Relaxed structures: Fm-3m PbSe(100) on Ia-3 In2O3(100)

5 cells of PbSe(100) on 1 of In2O3(100), with [031] along [001]; the film is strained by +4.5% and +4.5% in the plane and −1.2% along its normal. The learned potential PET-MAD placed the film on the substrate, for up to three pairs of terminations. DFT then relaxed up to 6 Å on each side of the interface, with the rest of the substrate held and the rest of the film rigid, and the same atoms of each slab alone.

The interface (64 In, 96 O, 40 Pb and 40 Se atoms), relaxed in r2SCAN+rVV10:
240
Lattice="10.1503 0 0 0 10.1503 0 0 0 57.6" pbc="T T F"
O 9.063 6.175 6.564
In 9.81 7.582 7.772
In 8.007 5.124 7.981
In 4.911 7.549 8.09
O 1.586 8.314 8.216
In 2.464 0.05 8.304
O 6.762 7.004 8.324
O 3.758 1.6 8.669
O 9.254 3.575 8.779
O 6.848 0.972 8.863
O 3.711 6.112 8.87
O 8.887 9.05 8.86
O 6.502 4.15 9.052
O 4.015 9.008 9.17
O 1.096 1.173 9.313
O 9.12 6.37 9.443
In 7.719 2.528 9.89
In 5.231 0.528 10.004
In 2.558 7.486 10.117
In 2.567 2.405 10.235
In 5.186 5.231 10.203
In 7.685 7.775 10.167
In 10.044 4.728 10.315
In 10.078 9.917 10.288
O 3.969 3.799 11.106
O 1.167 6.225 11.125
O 6.163 8.992 11.085
O 9.011 1.278 11.178
O 6.661 6.248 11.423
O 1.588 8.976 11.37
O 3.58 1.018 11.485
O 6.303 1.668 11.546
O 1.238 3.496 11.478
O 8.538 3.937 11.549
O 3.912 6.586 11.571
O 8.939 8.676 11.703
In 7.537 0.091 12.348
In 2.576 5.068 12.357
In 4.767 2.494 12.705
In 9.784 2.545 12.704
In 0.34 7.61 12.686
In 5.429 7.638 12.654
In 7.593 5.089 13.021
In 2.547 10.12 13.011
O 1.201 1.568 13.784
O 6.276 3.507 13.784
O 8.949 6.643 13.784
O 3.874 8.582 13.784
O 8.582 1.111 13.874
O 3.507 3.964 13.874
O 1.568 6.186 13.874
O 6.643 9.04 13.874
O 3.964 1.201 14.241
O 9.04 3.874 14.241
O 6.186 6.276 14.241
O 1.111 8.949 14.241
In 0 0.34 15.211
In 2.538 2.538 15.211
In 7.613 2.538 15.211
In 5.075 4.735 15.211
In 0 5.415 15.211
In 2.538 7.613 15.211
In 7.613 7.613 15.211
In 5.075 9.81 15.211
O 6.186 1.201 16.18
O 1.111 3.874 16.18
O 3.964 6.276 16.18
O 9.04 8.949 16.18
O 1.568 1.111 16.548
O 6.643 3.964 16.548
O 8.582 6.186 16.548
O 3.507 9.04 16.548
O 8.949 1.568 16.638
O 3.874 3.507 16.638
O 1.201 6.643 16.638
O 6.276 8.582 16.638
In 7.613 0 17.408
In 2.538 5.075 17.408
In 0.34 2.538 17.748
In 5.415 2.538 17.748
In 4.735 7.613 17.748
In 9.81 7.613 17.748
In 2.538 0 18.089
In 7.613 5.075 18.089
O 6.643 1.111 18.949
O 3.874 1.568 18.859
O 8.949 3.507 18.859
O 1.568 3.964 18.949
O 3.507 6.186 18.949
O 6.276 6.643 18.859
O 1.201 8.582 18.859
O 8.582 9.04 18.949
O 1.111 1.201 19.316
O 6.186 3.874 19.316
O 9.04 6.276 19.316
O 3.964 8.949 19.316
In 5.075 0.34 20.286
In 2.538 2.538 20.286
In 7.613 2.538 20.286
In 0 4.735 20.286
In 5.075 5.415 20.286
In 2.538 7.613 20.286
In 7.613 7.613 20.286
In 0 9.81 20.286
O 9.04 1.201 21.256
O 3.964 3.874 21.256
O 1.111 6.276 21.256
O 6.186 8.949 21.256
O 3.507 1.111 21.623
O 8.582 3.964 21.623
O 6.643 6.186 21.623
O 1.568 9.04 21.623
O 6.276 1.568 21.713
O 1.201 3.507 21.713
O 3.874 6.643 21.713
O 8.949 8.582 21.713
In 7.607 0.027 22.461
In 2.559 5.067 22.468
In 4.73 2.527 22.819
In 9.808 2.532 22.811
In 0.369 7.635 22.831
In 5.394 7.619 22.825
In 7.595 5.088 23.163
In 2.562 10.111 23.171
O 1.198 1.528 23.889
O 6.26 3.544 23.876
O 8.574 1.141 24.003
O 3.508 3.948 24.019
O 1.636 6.226 23.99
O 3.858 8.528 23.996
O 6.594 9.093 23.963
O 8.982 6.658 24.073
O 3.984 1.15 24.365
O 9.035 3.924 24.355
O 6.208 6.306 24.42
O 1.119 8.934 24.416
In 0.152 5.353 25.229
In 7.631 7.776 25.243
In 10.145 0.349 25.345
In 2.542 2.453 25.315
In 7.569 2.594 25.323
In 5.056 4.728 25.38
In 5.051 9.769 25.422
In 2.528 7.625 25.489
O 1.125 3.811 26.224
O 6.205 1.187 26.294
O 8.987 9.019 26.333
O 3.872 6.16 26.458
O 1.57 1.037 26.686
O 8.911 1.697 26.711
O 6.598 3.97 26.656
O 1.032 6.569 26.741
O 6.368 8.528 26.706
O 3.786 3.359 26.762
O 3.59 8.976 26.791
In 7.65 0.053 27.519
In 2.456 5.016 27.581
In 0.399 2.454 27.797
In 5.427 2.617 27.802
Pb 5.128 7.305 28.209
Pb 10.092 7.818 28.454
Pb 2.817 10.142 28.53
O 1.354 3.931 28.944
Se 5.928 0.496 29.434
Se 8.268 6.065 29.636
Se 9.854 0.817 29.711
Se 4.812 4.366 29.724
Se 2.498 7.462 29.655
Pb 7.817 3.264 29.967
Pb 2.475 3.01 30.653
Pb 8.673 6.166 32.543
Se 7.864 2.847 32.738
Se 1.964 4.921 32.724
Pb 2.678 7.952 32.663
Se 3.79 0.723 32.778
Pb 0.369 1.481 32.801
Se 5.848 7.003 32.754
Se 9.939 8.839 32.784
Pb 6.488 10.009 32.761
Pb 4.859 4.239 32.899
Pb 3.731 0.812 35.776
Se 0.686 1.827 35.776
Pb 7.791 2.842 35.776
Se 4.746 3.857 35.776
Pb 1.701 4.872 35.776
Se 8.806 5.887 35.776
Pb 5.761 6.902 35.776
Se 2.716 7.917 35.776
Pb 9.822 8.932 35.776
Se 6.776 9.947 35.776
Se 3.731 0.812 38.81
Pb 0.686 1.827 38.81
Se 7.791 2.842 38.81
Pb 4.746 3.857 38.81
Se 1.701 4.872 38.81
Pb 8.806 5.887 38.81
Se 5.761 6.902 38.81
Pb 2.716 7.917 38.81
Se 9.822 8.932 38.81
Pb 6.776 9.947 38.81
Pb 3.731 0.812 41.845
Se 0.686 1.827 41.845
Pb 7.791 2.842 41.845
Se 4.746 3.857 41.845
Pb 1.701 4.872 41.845
Se 8.806 5.887 41.845
Pb 5.761 6.902 41.845
Se 2.716 7.917 41.845
Pb 9.822 8.932 41.845
Se 6.776 9.947 41.845
Se 3.731 0.812 44.879
Pb 0.686 1.827 44.879
Se 7.791 2.842 44.879
Pb 4.746 3.857 44.879
Se 1.701 4.872 44.879
Pb 8.806 5.887 44.879
Se 5.761 6.902 44.879
Pb 2.716 7.917 44.879
Se 9.822 8.932 44.879
Pb 6.776 9.947 44.879
Pb 3.748 0.796 48.12
Se 0.756 1.761 48.112
Pb 7.808 2.826 48.12
Se 4.816 3.791 48.112
Pb 1.718 4.856 48.12
Se 8.876 5.821 48.112
Pb 5.778 6.886 48.12
Se 2.786 7.851 48.112
Pb 9.838 8.916 48.12
Se 6.846 9.881 48.112
Pb 0.565 1.914 50.943
Pb 4.625 3.944 50.943
Pb 8.685 5.974 50.943
Pb 2.595 8.004 50.943
Pb 6.655 10.034 50.943
Se 3.858 0.68 50.976
Se 7.918 2.71 50.976
Se 1.828 4.74 50.976
Se 5.888 6.77 50.976
Se 9.948 8.8 50.976

The strained slab of Fm-3m PbSe(100) alone (40 Pb and 40 Se atoms), relaxed in r2SCAN+rVV10:
80
Lattice="10.1503 0 0 0 10.1503 0 0 0 34.56" pbc="T T F"
Se 0.935 1.933 6.649
Se 9.057 5.994 6.649
Se 2.968 8.022 6.649
Pb 3.659 0.758 6.706
Pb 7.723 2.788 6.707
Se 4.997 3.963 6.652
Pb 1.631 4.817 6.708
Pb 5.693 6.849 6.706
Pb 9.751 8.878 6.708
Se 7.027 10.054 6.65
Pb 0.714 1.821 9.536
Pb 4.774 3.851 9.538
Pb 8.835 5.881 9.535
Pb 2.743 7.911 9.536
Pb 6.805 9.942 9.537
Se 3.921 0.889 9.555
Se 7.984 2.92 9.556
Se 1.893 4.948 9.556
Se 5.953 6.979 9.555
Se 10.013 9.012 9.556
Pb 3.794 0.833 12.73
Se 0.749 1.848 12.73
Pb 7.854 2.863 12.73
Se 4.809 3.878 12.73
Pb 1.764 4.893 12.73
Se 8.869 5.908 12.73
Pb 5.824 6.923 12.73
Se 2.779 7.938 12.73
Pb 9.884 8.953 12.73
Se 6.839 9.968 12.73
Se 3.794 0.833 15.765
Pb 0.749 1.848 15.765
Se 7.854 2.863 15.765
Pb 4.809 3.878 15.765
Se 1.764 4.893 15.765
Pb 8.869 5.908 15.765
Se 5.824 6.923 15.765
Pb 2.779 7.938 15.765
Se 9.884 8.953 15.765
Pb 6.839 9.968 15.765
Pb 3.794 0.833 18.799
Se 0.749 1.848 18.799
Pb 7.854 2.863 18.799
Se 4.809 3.878 18.799
Pb 1.764 4.893 18.799
Se 8.869 5.908 18.799
Pb 5.824 6.923 18.799
Se 2.779 7.938 18.799
Pb 9.884 8.953 18.799
Se 6.839 9.968 18.799
Se 3.794 0.833 21.833
Pb 0.749 1.848 21.833
Se 7.854 2.863 21.833
Pb 4.809 3.878 21.833
Se 1.764 4.893 21.833
Pb 8.869 5.908 21.833
Se 5.824 6.923 21.833
Pb 2.779 7.938 21.833
Se 9.884 8.953 21.833
Pb 6.839 9.968 21.833
Pb 3.811 0.817 25.074
Se 0.818 1.781 25.066
Pb 7.871 2.847 25.074
Se 4.878 3.811 25.066
Pb 1.781 4.877 25.074
Se 8.939 5.841 25.066
Pb 5.841 6.907 25.074
Se 2.848 7.871 25.066
Pb 9.901 8.937 25.074
Se 6.908 9.901 25.066
Se 3.921 0.701 27.93
Pb 0.627 1.935 27.898
Se 7.981 2.731 27.93
Pb 4.688 3.965 27.898
Se 1.891 4.761 27.93
Pb 8.748 5.995 27.898
Se 5.951 6.791 27.93
Pb 2.658 8.025 27.898
Se 10.011 8.821 27.93
Pb 6.718 10.055 27.898

The interface (64 In, 96 O, 40 Pb and 40 Se atoms), relaxed in r2SCAN+rVV10:
240
Lattice="10.1503 0 0 0 10.1503 0 0 0 60.48" pbc="T T F"
O 6.409 3.886 7.522
O 8.836 6.259 7.521
In 5.575 2.577 8.73
In 9.663 7.572 8.731
In 7.619 5.078 8.754
In 2.544 0 9.283
O 3.721 1.761 9.425
O 1.368 8.387 9.422
O 6.556 1.081 9.789
O 8.963 3.626 9.765
O 6.267 6.527 9.762
O 8.681 9.07 9.785
O 1.162 1.143 10.269
O 3.92 9.009 10.275
O 6.185 3.774 10.372
O 9.039 6.376 10.369
In 7.704 2.471 11.034
In 7.526 7.684 11.032
In 5.189 0.315 11.136
In 10.041 9.839 11.136
In 2.545 2.448 11.186
In 9.93 4.764 11.217
In 5.3 5.39 11.214
In 2.536 7.704 11.187
O 3.901 3.886 12.05
O 9.044 1.218 12.136
O 1.177 6.267 12.052
O 6.186 8.935 12.136
O 3.561 1.08 12.441
O 1.169 3.529 12.389
O 3.909 6.622 12.39
O 1.516 9.072 12.441
O 6.309 1.545 12.593
O 8.54 3.906 12.569
O 6.691 6.246 12.567
O 8.921 8.608 12.593
In 2.538 5.075 13.298
In 7.613 0.001 13.352
In 4.769 2.532 13.655
In 9.796 2.534 13.672
In 0.306 7.62 13.656
In 5.43 7.617 13.671
In 2.538 0 14.015
In 7.613 5.076 14.045
O 1.201 1.568 14.774
O 6.276 3.507 14.774
O 8.949 6.643 14.774
O 3.874 8.582 14.774
O 8.582 1.111 14.864
O 3.507 3.964 14.864
O 1.568 6.186 14.864
O 6.643 9.04 14.864
O 3.964 1.201 15.231
O 9.04 3.874 15.231
O 6.186 6.276 15.231
O 1.111 8.949 15.231
In 0 0.34 16.2
In 2.538 2.538 16.2
In 7.613 2.538 16.2
In 5.075 4.735 16.2
In 0 5.415 16.2
In 2.538 7.613 16.2
In 7.613 7.613 16.2
In 5.075 9.81 16.2
O 6.186 1.201 17.17
O 1.111 3.874 17.17
O 3.964 6.276 17.17
O 9.04 8.949 17.17
O 1.568 1.111 17.537
O 6.643 3.964 17.537
O 8.582 6.186 17.537
O 3.507 9.04 17.537
O 8.949 1.568 17.627
O 3.874 3.507 17.627
O 1.201 6.643 17.627
O 6.276 8.582 17.627
In 7.613 0 18.398
In 2.538 5.075 18.398
In 0.34 2.538 18.738
In 5.415 2.538 18.738
In 4.735 7.613 18.738
In 9.81 7.613 18.738
In 2.538 0 19.078
In 7.613 5.075 19.078
O 3.874 1.568 19.849
O 8.949 3.507 19.849
O 6.276 6.643 19.849
O 1.201 8.582 19.849
O 6.643 1.111 19.939
O 1.568 3.964 19.939
O 3.507 6.186 19.939
O 8.582 9.04 19.939
O 1.111 1.201 20.306
O 6.186 3.874 20.306
O 9.04 6.276 20.306
O 3.964 8.949 20.306
In 5.075 0.34 21.276
In 2.538 2.538 21.276
In 7.613 2.538 21.276
In 0 4.735 21.276
In 5.075 5.415 21.276
In 2.538 7.613 21.276
In 7.613 7.613 21.276
In 0 9.81 21.276
O 9.04 1.201 22.245
O 3.964 3.874 22.245
O 1.111 6.276 22.245
O 6.186 8.949 22.245
O 3.507 1.111 22.612
O 8.582 3.964 22.612
O 6.643 6.186 22.612
O 1.568 9.04 22.612
O 6.276 1.568 22.702
O 1.201 3.507 22.702
O 3.874 6.643 22.702
O 8.949 8.582 22.702
In 2.539 5.074 23.437
In 7.608 10.14 23.455
In 4.729 2.527 23.81
In 9.845 2.525 23.828
In 0.351 7.63 23.811
In 5.378 7.625 23.836
In 7.605 5.073 24.187
In 2.552 10.142 24.15
O 1.245 1.548 24.904
O 3.487 3.918 24.922
O 1.614 6.246 24.911
O 3.848 8.593 24.933
O 8.627 1.078 24.962
O 6.579 9.065 25.008
O 6.238 3.513 25.098
O 8.952 6.648 25.059
O 1.088 8.96 25.343
O 4.037 1.178 25.357
O 8.966 3.883 25.414
O 6.236 6.262 25.434
In 0.169 5.382 26.201
In 7.559 2.349 26.26
In 4.869 4.8 26.275
In 7.607 7.758 26.311
In 0.06 0.331 26.37
In 2.68 2.428 26.421
In 2.44 7.717 26.447
In 5.023 9.801 26.446
O 1.189 3.803 27.049
O 3.928 6.382 27.199
O 8.939 9.056 27.232
O 6.325 1.032 27.343
O 1.091 6.571 27.649
O 1.551 1.071 27.696
O 3.908 3.616 27.718
O 3.542 9.063 27.738
O 8.908 1.748 27.755
O 6.396 8.355 27.989
In 2.451 5.099 28.44
In 7.705 10.125 28.534
In 0.445 2.53 28.617
In 4.595 7.672 28.871
O 0.991 4.11 29.725
O 3.598 6.153 29.857
Se 8.689 0.448 30.885
Se 4.894 8.866 31.381
Pb 2.099 9.7 31.4
Pb 5.838 1.631 31.534
Se 6.959 4.698 31.498
Se 2.882 2.365 31.613
Pb 10.018 4.09 31.641
Pb 8.065 7.644 31.633
Pb 4.065 5.186 31.744
Se 0.677 6.814 31.697
Se 1.821 9.788 34.419
Se 6.012 1.719 34.458
Pb 2.777 2.455 34.499
Pb 7.052 4.566 34.487
Se 7.881 7.881 34.522
Pb 0.945 6.701 34.57
Pb 4.9 8.626 34.578
Pb 8.909 0.595 34.669
Se 10.01 3.691 34.705
Se 3.871 5.891 34.722
Se 8.948 0.637 37.643
Pb 5.903 1.652 37.643
Se 2.858 2.667 37.643
Pb 9.963 3.682 37.643
Se 6.918 4.697 37.643
Pb 3.873 5.712 37.643
Se 0.828 6.727 37.643
Pb 7.933 7.742 37.643
Se 4.888 8.757 37.643
Pb 1.843 9.772 37.643
Pb 8.948 0.637 40.677
Se 5.903 1.652 40.677
Pb 2.858 2.667 40.677
Se 9.963 3.682 40.677
Pb 6.918 4.697 40.677
Se 3.873 5.712 40.677
Pb 0.828 6.727 40.677
Se 7.933 7.742 40.677
Pb 4.888 8.757 40.677
Se 1.843 9.772 40.677
Se 8.948 0.637 43.712
Pb 5.903 1.652 43.712
Se 2.858 2.667 43.712
Pb 9.963 3.682 43.712
Se 6.918 4.697 43.712
Pb 3.873 5.712 43.712
Se 0.828 6.727 43.712
Pb 7.933 7.742 43.712
Se 4.888 8.757 43.712
Pb 1.843 9.772 43.712
Pb 8.948 0.637 46.746
Se 5.903 1.652 46.746
Pb 2.858 2.667 46.746
Se 9.963 3.682 46.746
Pb 6.918 4.697 46.746
Se 3.873 5.712 46.746
Pb 0.828 6.727 46.746
Se 7.933 7.742 46.746
Pb 4.888 8.757 46.746
Se 1.843 9.772 46.746
Se 9.018 0.57 49.979
Pb 5.92 1.636 49.987
Se 2.928 2.6 49.979
Pb 9.98 3.666 49.987
Se 6.988 4.63 49.979
Pb 3.89 5.696 49.987
Se 0.898 6.66 49.979
Pb 7.95 7.726 49.987
Se 4.958 8.69 49.979
Pb 1.86 9.756 49.987
Pb 8.827 0.724 52.811
Se 6.03 1.52 52.843
Pb 2.737 2.754 52.811
Se 10.09 3.55 52.843
Pb 6.797 4.784 52.811
Se 4 5.58 52.843
Pb 0.707 6.814 52.811
Se 8.06 7.61 52.843
Pb 4.767 8.844 52.811
Se 1.97 9.64 52.843
